Relaxed structures from a DFT study of the bcc W(110) / 7 N atoms per nm² / fcc Cu(111) junction

They can include metastable forms and reference structures, such as a clean host or a free molecule. Learned potentials proposed many of the starting structures, and made any amorphous part.

The stack (Cu89N7W70), relaxed in r2SCAN under constraints:
166
Lattice="8.8611 0 0 -2.2153 11.2348 0 0 0 33" pbc="T T F"
W 2.215 0 6.5
W 6.646 0 6.5
W 0 1.605 6.5
W 4.431 1.605 6.5
W 2.215 3.21 6.5
W 6.646 3.21 6.5
W 0 4.815 6.5
W 4.431 4.815 6.5
W 2.215 6.42 6.5
W 6.646 6.42 6.5
W 0 8.025 6.5
W 4.431 8.025 6.5
W 2.215 9.63 6.5
W 6.646 9.63 6.5
W 0 0 8.741
W 4.431 0 8.741
W 2.215 1.605 8.741
W 6.646 1.605 8.741
W 0 3.21 8.741
W 4.431 3.21 8.741
W 2.215 4.815 8.741
W 6.646 4.815 8.741
W 0 6.42 8.741
W 4.431 6.42 8.741
W 2.215 8.025 8.741
W 6.646 8.025 8.741
W 0 9.63 8.741
W 4.431 9.63 8.741
W -0.004 1.597 10.989
W 4.43 1.597 10.984
W 2.215 3.199 10.978
W 6.641 3.207 10.982
W 0.003 4.811 10.974
W 4.425 4.814 10.974
W 2.213 6.427 10.981
W 6.646 6.422 10.978
W -0.004 8.032 10.983
W 4.429 8.036 10.987
W 2.214 9.635 10.991
W 6.64 9.634 10.985
W -0.001 11.23 10.991
W 4.425 11.233 10.993
W 2.21 1.586 13.218
W 6.623 1.585 13.244
W -0.013 3.193 13.207
W 4.417 3.18 13.223
W 2.219 4.801 13.203
W 6.631 4.807 13.195
W -0.009 6.441 13.206
W 4.427 6.441 13.204
W 2.209 8.052 13.217
W 6.623 8.053 13.234
W -0.023 9.647 13.234
W 6.619 11.226 13.237
W 4.41 9.645 13.258
W 2.202 11.228 13.254
W 0.053 1.582 15.402
W 4.379 4.785 15.431
W -0.027 4.861 15.384
W 2.204 6.395 15.408
W 6.578 6.393 15.421
W 6.595 0.085 15.542
W 4.308 1.674 15.52
W 2.104 3.232 15.486
W 6.658 3.248 15.494
W 0.033 8.004 15.465
W 4.294 7.998 15.509
W 6.577 9.565 15.53
W 2.174 9.658 15.492
W -0.051 11.198 15.471
N 0.623 6.387 16.646
N 7.238 7.935 16.604
N 7.358 1.734 16.664
N 4.992 3.247 16.659
N 2.739 4.79 16.675
N 7.304 4.821 16.678
N 4.984 6.371 16.653
Cu 2.159 11.152 17.647
Cu 2.139 1.249 17.716
Cu 4.368 9.751 17.651
Cu 0.039 9.876 17.772
Cu -2.182 11.083 17.751
Cu 2.17 8.562 17.883
Cu -0.111 2.37 18.043
Cu 6.528 0.983 18.205
Cu 4.34 2.322 18.218
Cu 2.015 3.63 18.174
Cu -0.211 4.837 18.184
Cu 4.329 4.775 18.197
Cu 6.495 6.006 18.189
Cu 2.072 6.1 18.194
Cu 4.297 7.33 18.215
Cu -0.124 7.402 18.195
Cu 6.518 8.651 18.219
Cu 2.947 9.885 19.905
Cu 0.727 11.147 19.889
Cu 0.717 1.114 20.007
Cu 7.326 2.347 20.135
Cu 0.71 8.667 20.075
Cu -1.455 9.893 20.071
Cu 5.201 11.047 20.072
Cu 5.127 1.081 20.166
Cu 2.889 2.357 20.153
Cu 0.642 3.595 20.168
Cu 5.128 3.595 20.192
Cu 7.295 4.838 20.211
Cu 2.886 4.868 20.203
Cu 0.652 6.112 20.198
Cu 5.094 6.096 20.212
Cu 2.855 7.399 20.166
Cu 7.309 7.356 20.192
Cu 5.099 8.62 20.17
Cu 1.479 9.884 22.107
Cu -0.727 11.116 22.132
Cu 3.668 1.107 22.188
Cu 8.124 1.101 22.168
Cu 1.444 2.356 22.196
Cu 5.884 2.352 22.211
Cu 3.65 3.609 22.225
Cu 8.08 3.601 22.222
Cu 1.433 4.859 22.224
Cu 5.862 4.859 22.24
Cu -0.78 6.116 22.239
Cu 3.641 6.13 22.23
Cu 1.431 7.381 22.211
Cu 5.867 7.367 22.231
Cu -0.75 8.624 22.188
Cu 3.653 8.629 22.186
Cu 5.915 9.854 22.19
Cu 3.699 11.085 22.165
Cu 2.211 1.113 24.258
Cu 6.642 1.113 24.258
Cu -0.004 2.361 24.258
Cu 4.426 2.361 24.258
Cu 2.211 3.609 24.258
Cu 6.642 3.609 24.258
Cu -0.004 4.858 24.258
Cu 4.426 4.858 24.258
Cu 2.211 6.106 24.258
Cu 6.642 6.106 24.258
Cu -0.004 7.354 24.258
Cu 4.426 7.354 24.258
Cu 2.211 8.603 24.258
Cu 6.642 8.603 24.258
Cu -0.004 9.851 24.258
Cu 4.426 9.851 24.258
Cu 2.211 11.099 24.258
Cu 6.642 11.099 24.258
Cu 0.763 1.113 26.323
Cu 5.193 1.113 26.323
Cu 2.978 2.361 26.323
Cu 7.409 2.361 26.323
Cu 0.763 3.609 26.323
Cu 5.193 3.609 26.323
Cu 2.978 4.858 26.323
Cu 7.409 4.858 26.323
Cu 0.763 6.106 26.323
Cu 5.193 6.106 26.323
Cu 2.978 7.354 26.323
Cu 7.409 7.354 26.323
Cu 0.763 8.603 26.323
Cu 5.193 8.603 26.323
Cu -1.452 9.851 26.323
Cu 2.978 9.851 26.323
Cu 0.763 11.099 26.323
Cu 5.193 11.099 26.323

The stack (Cu90N7W70), relaxed in r2SCAN under constraints:
167
Lattice="8.8611 0 0 -2.2153 11.2348 0 0 0 33" pbc="T T F"
W 2.215 0 6.5
W 6.646 0 6.5
W 0 1.605 6.5
W 4.431 1.605 6.5
W 2.215 3.21 6.5
W 6.646 3.21 6.5
W 0 4.815 6.5
W 4.431 4.815 6.5
W 2.215 6.42 6.5
W 6.646 6.42 6.5
W 0 8.025 6.5
W 4.431 8.025 6.5
W 2.215 9.63 6.5
W 6.646 9.63 6.5
W 0 0 8.741
W 4.431 0 8.741
W 2.215 1.605 8.741
W 6.646 1.605 8.741
W 0 3.21 8.741
W 4.431 3.21 8.741
W 2.215 4.815 8.741
W 6.646 4.815 8.741
W 0 6.42 8.741
W 4.431 6.42 8.741
W 2.215 8.025 8.741
W 6.646 8.025 8.741
W 0 9.63 8.741
W 4.431 9.63 8.741
W 2.222 0 10.978
W 6.639 0.001 10.978
W -0.004 1.597 10.976
W 4.439 1.61 10.973
W 2.208 3.197 10.965
W 6.651 3.216 10.973
W 0.002 4.814 10.971
W 4.429 4.817 10.975
W 2.222 6.419 10.981
W 6.647 6.423 10.994
W 0.002 8.033 10.992
W 4.43 8.023 10.993
W 2.209 9.639 10.989
W 6.648 9.632 10.994
W 0.01 0.005 13.221
W 4.425 0.033 13.242
W 2.224 1.599 13.205
W 6.645 1.604 13.223
W -0.011 3.205 13.215
W 4.427 3.2 13.189
W 2.215 4.777 13.183
W 6.626 4.802 13.224
W -0.003 6.409 13.23
W 2.216 8.032 13.234
W 6.643 8.026 13.23
W 4.418 9.635 13.238
W -0.006 9.651 13.249
W 4.437 6.408 13.251
N -0.015 6.45 15.304
N 2.218 8.042 15.294
N 4.401 9.581 15.318
W 0.093 1.591 15.443
W 2.281 3.173 15.428
W 6.518 3.201 15.447
W 2.042 6.066 15.449
W 6.801 6.499 15.434
W 6.442 9.577 15.407
W 6.683 0.325 15.55
W 4.317 1.689 15.532
W -0.098 4.495 15.54
W 4.408 4.735 15.471
W 2.218 0.05 15.552
W 0.174 8.393 15.607
W 2.372 10.007 15.582
W 4.25 7.636 15.687
N 5.228 6.159 16.633
N -0.855 9.748 16.605
N 7.305 1.832 16.703
N 0.691 3.115 16.705
Cu 3.656 3.344 17.802
Cu 3.552 0.797 17.897
Cu 1.447 4.648 17.883
Cu 5.831 4.614 17.884
Cu 3.488 5.936 17.892
Cu 1.464 2.001 18.036
Cu 5.734 2.105 17.966
Cu -0.852 5.866 17.998
Cu 1.294 7.12 18.023
Cu 1.277 9.575 18.014
Cu 3.454 10.852 18.008
Cu 7.974 3.416 18.071
Cu 5.759 7.21 18.14
Cu -0.941 8.324 18.074
Cu 3.458 8.406 18.118
Cu 5.635 9.615 18.096
Cu 7.972 0.781 18.156
Cu -0.944 10.857 18.176
Cu 4.291 2.117 20.003
Cu 2.121 3.38 20.026
Cu 4.314 4.623 19.974
Cu 2.101 5.86 20.036
Cu 2.097 0.864 20.113
Cu 6.479 0.878 20.116
Cu -0.106 2.121 20.108
Cu 6.516 3.375 20.057
Cu -0.089 4.615 20.076
Cu 6.525 5.847 20.078
Cu -0.143 7.104 20.097
Cu 4.274 7.113 20.119
Cu 2.044 8.365 20.131
Cu 6.503 8.369 20.142
Cu -0.136 9.593 20.15
Cu 4.26 9.629 20.146
Cu 2.053 10.853 20.09
Cu 6.489 10.853 20.171
Cu 2.851 2.128 22.132
Cu 5.057 3.366 22.116
Cu 2.862 4.616 22.121
Cu 7.285 4.609 22.147
Cu 5.061 5.849 22.142
Cu 0.639 5.858 22.14
Cu 0.633 0.878 22.185
Cu 5.044 0.88 22.151
Cu 7.276 2.126 22.153
Cu 0.649 3.368 22.15
Cu 2.836 7.104 22.159
Cu 7.271 7.096 22.168
Cu 0.618 8.347 22.185
Cu 5.051 8.359 22.176
Cu -1.594 9.606 22.185
Cu 2.828 9.608 22.179
Cu 0.626 10.859 22.175
Cu 5.045 10.863 22.187
Cu 3.608 0.861 24.217
Cu 8.039 0.861 24.217
Cu 1.393 2.109 24.217
Cu 5.824 2.109 24.217
Cu 3.608 3.357 24.217
Cu 8.039 3.357 24.217
Cu 1.393 4.606 24.217
Cu 5.824 4.606 24.217
Cu -0.822 5.854 24.217
Cu 3.608 5.854 24.217
Cu 1.393 7.102 24.217
Cu 5.824 7.102 24.217
Cu -0.822 8.35 24.217
Cu 3.608 8.35 24.217
Cu 1.393 9.599 24.217
Cu 5.824 9.599 24.217
Cu -0.822 10.847 24.217
Cu 3.608 10.847 24.217
Cu 2.16 0.861 26.282
Cu 6.591 0.861 26.282
Cu -0.055 2.109 26.282
Cu 4.375 2.109 26.282
Cu 2.16 3.357 26.282
Cu 6.591 3.357 26.282
Cu -0.055 4.606 26.282
Cu 4.375 4.606 26.282
Cu 2.16 5.854 26.282
Cu 6.591 5.854 26.282
Cu -0.055 7.102 26.282
Cu 4.375 7.102 26.282
Cu 2.16 8.35 26.282
Cu 6.591 8.35 26.282
Cu -0.055 9.599 26.282
Cu 4.375 9.599 26.282
Cu 2.16 10.847 26.282
Cu 6.591 10.847 26.282

One of the parted halves (N7W70), relaxed in r2SCAN with the first 28 atoms held:
77
Lattice="8.8611 0 0 -2.2153 11.2348 0 0 0 33" pbc="T T F"
W 2.215 0 6.5
W 6.646 0 6.5
W 0 1.605 6.5
W 4.431 1.605 6.5
W 2.215 3.21 6.5
W 6.646 3.21 6.5
W 0 4.815 6.5
W 4.431 4.815 6.5
W 2.215 6.42 6.5
W 6.646 6.42 6.5
W 0 8.025 6.5
W 4.431 8.025 6.5
W 2.215 9.63 6.5
W 6.646 9.63 6.5
W 0 0 8.741
W 4.431 0 8.741
W 2.215 1.605 8.741
W 6.646 1.605 8.741
W 0 3.21 8.741
W 4.431 3.21 8.741
W 2.215 4.815 8.741
W 6.646 4.815 8.741
W 0 6.42 8.741
W 4.431 6.42 8.741
W 2.215 8.025 8.741
W 6.646 8.025 8.741
W 0 9.63 8.741
W 4.431 9.63 8.741
W 2.216 0.002 10.998
W 6.646 0 10.991
W 0.009 1.605 10.988
W 4.423 1.604 10.984
W 2.22 3.207 10.97
W 6.637 3.207 10.981
W 0.01 4.809 10.959
W 4.427 4.824 10.979
W 2.213 6.425 10.986
W 6.651 6.426 10.966
W -0.002 8.039 10.978
W 4.433 8.029 10.984
W 2.23 9.629 10.997
W 6.637 9.643 10.988
W 2.212 1.629 13.222
W 6.654 1.605 13.175
W -0.002 3.169 13.213
W 4.416 3.213 13.249
W 2.216 4.823 13.213
W 6.658 4.835 13.154
W 0.011 6.385 13.191
W 4.44 6.423 13.218
W 6.678 8.013 13.249
W 0.009 9.647 13.178
W 4.444 9.599 13.248
W 4.435 -0.001 13.281
W 8.856 0 13.292
W 2.197 8.043 13.254
W 4.622 1.587 15.361
W 6.62 3.394 15.374
W -0.065 4.773 15.378
W 4.499 4.888 15.364
W 0.049 7.827 15.44
W 2.191 0.274 15.508
W -0.251 1.648 15.535
W 2.255 6.346 15.472
W 6.619 6.454 15.504
W 4.359 8.034 15.485
W 1.99 9.62 15.521
W 6.817 9.575 15.471
W 4.398 10.998 15.524
W 2.186 3.261 15.584
N 6.652 1.61 16.302
N 0.04 9.657 16.276
N 6.08 8.059 16.543
N 1.438 1.735 16.563
N 2.886 4.778 16.573
N -0.106 6.277 16.572
N 3.664 9.538 16.571

One of the parted halves (CuN7W70), relaxed in r2SCAN with the first 28 atoms held:
78
Lattice="8.8611 0 0 -2.2153 11.2348 0 0 0 33" pbc="T T F"
W 2.215 0 6.5
W 6.646 0 6.5
W 0 1.605 6.5
W 4.431 1.605 6.5
W 2.215 3.21 6.5
W 6.646 3.21 6.5
W 0 4.815 6.5
W 4.431 4.815 6.5
W 2.215 6.42 6.5
W 6.646 6.42 6.5
W 0 8.025 6.5
W 4.431 8.025 6.5
W 2.215 9.63 6.5
W 6.646 9.63 6.5
W 0 0 8.741
W 4.431 0 8.741
W 2.215 1.605 8.741
W 6.646 1.605 8.741
W 0 3.21 8.741
W 4.431 3.21 8.741
W 2.215 4.815 8.741
W 6.646 4.815 8.741
W 0 6.42 8.741
W 4.431 6.42 8.741
W 2.215 8.025 8.741
W 6.646 8.025 8.741
W 0 9.63 8.741
W 4.431 9.63 8.741
W 6.646 0 10.98
W 0.006 1.614 10.979
W 4.437 1.604 10.97
W 2.221 3.217 10.966
W 6.644 3.216 10.981
W 0 4.819 10.977
W 4.428 4.823 10.979
W 2.206 6.428 10.99
W 6.654 6.422 10.997
W -0.002 8.03 10.992
W 4.429 8.028 10.995
W 2.223 9.626 10.983
W 6.634 9.634 10.984
W -0.005 11.232 10.988
W 2.217 1.62 13.187
W 6.676 1.617 13.192
W 0.017 3.227 13.216
W 4.428 3.188 13.197
W 2.228 4.829 13.226
W 6.621 4.826 13.24
W 0 6.391 13.241
W 4.427 6.432 13.185
W -0.007 9.618 13.164
W 4.423 9.654 13.217
W 2.201 11.194 13.229
W 2.203 8.036 13.287
W 6.634 8.017 13.28
W -2.211 11.227 13.26
W 4.462 1.57 15.28
W -0.011 1.698 15.349
W 4.47 4.65 15.413
W 2.347 6.364 15.45
W 6.815 9.629 15.352
W 2.194 0.3 15.53
W 6.633 3.158 15.483
W -0.108 4.843 15.477
W 6.387 6.416 15.517
W -0.058 7.78 15.498
W 4.384 8.303 15.515
W 1.922 9.647 15.497
W 6.604 0.031 15.581
W 2.205 3.27 15.6
N -0.037 9.648 16.219
N 4.405 6.451 16.286
N 7.272 1.559 16.588
N 1.619 4.859 16.558
N -0.816 6.332 16.567
N 3.596 9.755 16.555
N 2.949 1.723 16.69
Cu 4.466 3.009 17.348

One of the parted halves (Cu89), relaxed in r2SCAN with the first 36 atoms held:
89
Lattice="8.8611 0 0 -2.2153 11.2348 0 0 0 33" pbc="T T F"
Cu -0.056 0.612 24.284
Cu 4.374 0.612 24.284
Cu 2.159 1.86 24.284
Cu 6.59 1.86 24.284
Cu -0.056 3.109 24.284
Cu 4.374 3.109 24.284
Cu 2.159 4.357 24.284
Cu 6.59 4.357 24.284
Cu -0.056 5.605 24.284
Cu 4.374 5.605 24.284
Cu 2.159 6.854 24.284
Cu 6.59 6.854 24.284
Cu -0.056 8.102 24.284
Cu 4.374 8.102 24.284
Cu 2.159 9.35 24.284
Cu 6.59 9.35 24.284
Cu -0.056 10.599 24.284
Cu 4.374 10.599 24.284
Cu 2.926 0.612 26.349
Cu 7.357 0.612 26.349
Cu 0.711 1.86 26.349
Cu 5.141 1.86 26.349
Cu 2.926 3.109 26.349
Cu 7.357 3.109 26.349
Cu 0.711 4.357 26.349
Cu 5.141 4.357 26.349
Cu 2.926 5.605 26.349
Cu 7.357 5.605 26.349
Cu 0.711 6.854 26.349
Cu 5.141 6.854 26.349
Cu -1.504 8.102 26.349
Cu 2.926 8.102 26.349
Cu 0.711 9.35 26.349
Cu 5.141 9.35 26.349
Cu -1.504 10.599 26.349
Cu 2.926 10.599 26.349
Cu 8.726 0.596 18.124
Cu -0.134 3.104 18.129
Cu -0.136 5.612 18.126
Cu 6.509 6.845 18.132
Cu 2.082 6.851 18.128
Cu -0.132 8.101 18.132
Cu 4.297 8.097 18.128
Cu 2.083 9.345 18.129
Cu 6.512 9.341 18.131
Cu -0.133 10.595 18.13
Cu 4.295 10.594 18.128
Cu 4.294 0.604 18.159
Cu 2.049 1.844 18.155
Cu 6.542 1.845 18.157
Cu 2.047 4.366 18.154
Cu 6.541 4.36 18.16
Cu 4.294 5.603 18.159
Cu 5.056 1.88 20.135
Cu 2.879 3.109 20.12
Cu 5.057 4.341 20.14
Cu 2.852 0.622 20.169
Cu 7.279 0.608 20.176
Cu 0.634 1.863 20.179
Cu 7.269 3.107 20.172
Cu 0.634 4.353 20.18
Cu 2.851 5.596 20.168
Cu 7.279 5.606 20.178
Cu 5.064 6.846 20.175
Cu 0.631 6.854 20.173
Cu -1.583 8.102 20.172
Cu 2.844 8.104 20.173
Cu 5.061 9.345 20.17
Cu 0.631 9.352 20.174
Cu -1.585 10.598 20.174
Cu 2.849 10.606 20.175
Cu 1.399 0.612 22.23
Cu 5.825 0.618 22.227
Cu 3.613 1.865 22.217
Cu 8.044 1.862 22.228
Cu 1.406 3.11 22.224
Cu 5.823 3.11 22.222
Cu -0.818 4.356 22.229
Cu 3.613 4.355 22.218
Cu 1.398 5.608 22.229
Cu 5.825 5.602 22.227
Cu -0.82 6.854 22.23
Cu 3.61 6.855 22.227
Cu 1.394 8.104 22.23
Cu 5.825 8.101 22.228
Cu -0.821 9.35 22.229
Cu 3.61 9.355 22.229
Cu 1.395 10.602 22.228
Cu 5.825 10.598 22.229

One of the parted halves (N7W70), relaxed in r2SCAN with the first 28 atoms held:
77
Lattice="8.8611 0 0 -2.2153 11.2348 0 0 0 33" pbc="T T F"
W 2.215 0 6.5
W 6.646 0 6.5
W 0 1.605 6.5
W 4.431 1.605 6.5
W 2.215 3.21 6.5
W 6.646 3.21 6.5
W 0 4.815 6.5
W 4.431 4.815 6.5
W 2.215 6.42 6.5
W 6.646 6.42 6.5
W 0 8.025 6.5
W 4.431 8.025 6.5
W 2.215 9.63 6.5
W 6.646 9.63 6.5
W 0 0 8.741
W 4.431 0 8.741
W 2.215 1.605 8.741
W 6.646 1.605 8.741
W 0 3.21 8.741
W 4.431 3.21 8.741
W 2.215 4.815 8.741
W 6.646 4.815 8.741
W 0 6.42 8.741
W 4.431 6.42 8.741
W 2.215 8.025 8.741
W 6.646 8.025 8.741
W 0 9.63 8.741
W 4.431 9.63 8.741
W 2.22 0 10.992
W 6.642 0.002 10.999
W 0.015 1.595 10.982
W 4.42 1.605 11.004
W 2.216 3.207 10.984
W 6.647 3.196 10.98
W -0.005 4.807 10.969
W 4.429 4.809 10.983
W 2.221 6.412 10.979
W 6.635 6.425 10.957
W 0.011 8.026 10.979
W 4.423 8.027 10.972
W 2.22 9.631 10.989
W 6.637 9.634 10.985
W 2.214 1.638 13.243
W 6.666 1.581 13.172
W -0.018 3.217 13.24
W 2.21 4.81 13.219
W 6.637 4.844 13.195
W -0.015 6.412 13.153
W 4.433 6.408 13.214
W 6.651 8.046 13.199
W 0.005 9.635 13.176
W 4.426 9.61 13.227
W 0.008 0.004 13.266
W 4.432 0.004 13.316
W 4.457 3.196 13.256
W 2.219 8.028 13.264
W 6.613 3.424 15.444
W 2.124 6.36 15.361
W 6.68 6.439 15.396
W -0.029 7.847 15.397
W 6.804 9.611 15.383
W 2.231 0.232 15.518
W 4.695 1.644 15.48
W -0.143 1.668 15.486
W 2.285 3.166 15.496
W 0.046 4.794 15.467
W 4.383 4.911 15.494
W 4.418 7.984 15.519
W 1.966 9.572 15.481
W 4.452 10.919 15.533
N 6.699 1.566 16.214
N -0.061 9.635 16.301
N 3.047 1.68 16.556
N 0.573 3.239 16.552
N 6.324 4.943 16.583
N 3.741 6.45 16.563
N 3.611 9.514 16.562

One of the parted halves (Cu90), relaxed in r2SCAN with the first 36 atoms held:
90
Lattice="8.8611 0 0 -2.2153 11.2348 0 0 0 33" pbc="T T F"
Cu -0.056 0.612 24.284
Cu 4.374 0.612 24.284
Cu 2.159 1.86 24.284
Cu 6.59 1.86 24.284
Cu -0.056 3.109 24.284
Cu 4.374 3.109 24.284
Cu 2.159 4.357 24.284
Cu 6.59 4.357 24.284
Cu -0.056 5.605 24.284
Cu 4.374 5.605 24.284
Cu 2.159 6.854 24.284
Cu 6.59 6.854 24.284
Cu -0.056 8.102 24.284
Cu 4.374 8.102 24.284
Cu 2.159 9.35 24.284
Cu 6.59 9.35 24.284
Cu -0.056 10.599 24.284
Cu 4.374 10.599 24.284
Cu 2.926 0.612 26.349
Cu 7.357 0.612 26.349
Cu 0.711 1.86 26.349
Cu 5.141 1.86 26.349
Cu 2.926 3.109 26.349
Cu 7.357 3.109 26.349
Cu 0.711 4.357 26.349
Cu 5.141 4.357 26.349
Cu 2.926 5.605 26.349
Cu 7.357 5.605 26.349
Cu 0.711 6.854 26.349
Cu 5.141 6.854 26.349
Cu -1.504 8.102 26.349
Cu 2.926 8.102 26.349
Cu 0.711 9.35 26.349
Cu 5.141 9.35 26.349
Cu -1.504 10.599 26.349
Cu 2.926 10.599 26.349
Cu 4.295 0.606 18.132
Cu 8.726 0.607 18.132
Cu 2.08 1.855 18.133
Cu 6.51 1.855 18.133
Cu -0.135 3.104 18.132
Cu 4.295 3.104 18.133
Cu 2.08 4.353 18.134
Cu 6.511 4.351 18.133
Cu -0.135 5.6 18.134
Cu 4.296 5.6 18.133
Cu 2.08 6.849 18.133
Cu 6.51 6.848 18.135
Cu -0.135 8.097 18.131
Cu 4.295 8.097 18.133
Cu 2.08 9.345 18.132
Cu 6.51 9.345 18.132
Cu -0.136 10.593 18.131
Cu 4.295 10.593 18.131
Cu 2.846 0.609 20.173
Cu 7.275 0.611 20.172
Cu 0.629 1.859 20.173
Cu 5.06 1.858 20.174
Cu 2.845 3.106 20.173
Cu 7.276 3.108 20.172
Cu 0.63 4.356 20.174
Cu 5.06 4.355 20.173
Cu 2.846 5.604 20.174
Cu 7.275 5.604 20.173
Cu 0.629 6.853 20.173
Cu 5.061 6.853 20.174
Cu -1.584 8.103 20.173
Cu 2.846 8.101 20.173
Cu 0.632 9.348 20.173
Cu 5.061 9.35 20.173
Cu -1.585 10.598 20.173
Cu 2.847 10.596 20.174
Cu 1.394 0.611 22.229
Cu 5.824 0.613 22.229
Cu 3.608 1.859 22.229
Cu 8.039 1.861 22.228
Cu 1.393 3.108 22.229
Cu 5.824 3.109 22.229
Cu -0.822 4.357 22.229
Cu 3.608 4.355 22.23
Cu 1.393 5.605 22.229
Cu 5.824 5.605 22.229
Cu -0.822 6.853 22.229
Cu 3.609 6.853 22.23
Cu 1.395 8.101 22.228
Cu 5.825 8.103 22.229
Cu 3.61 9.35 22.23
Cu -0.82 9.35 22.229
Cu 1.395 10.598 22.23
Cu 5.824 10.599 22.229
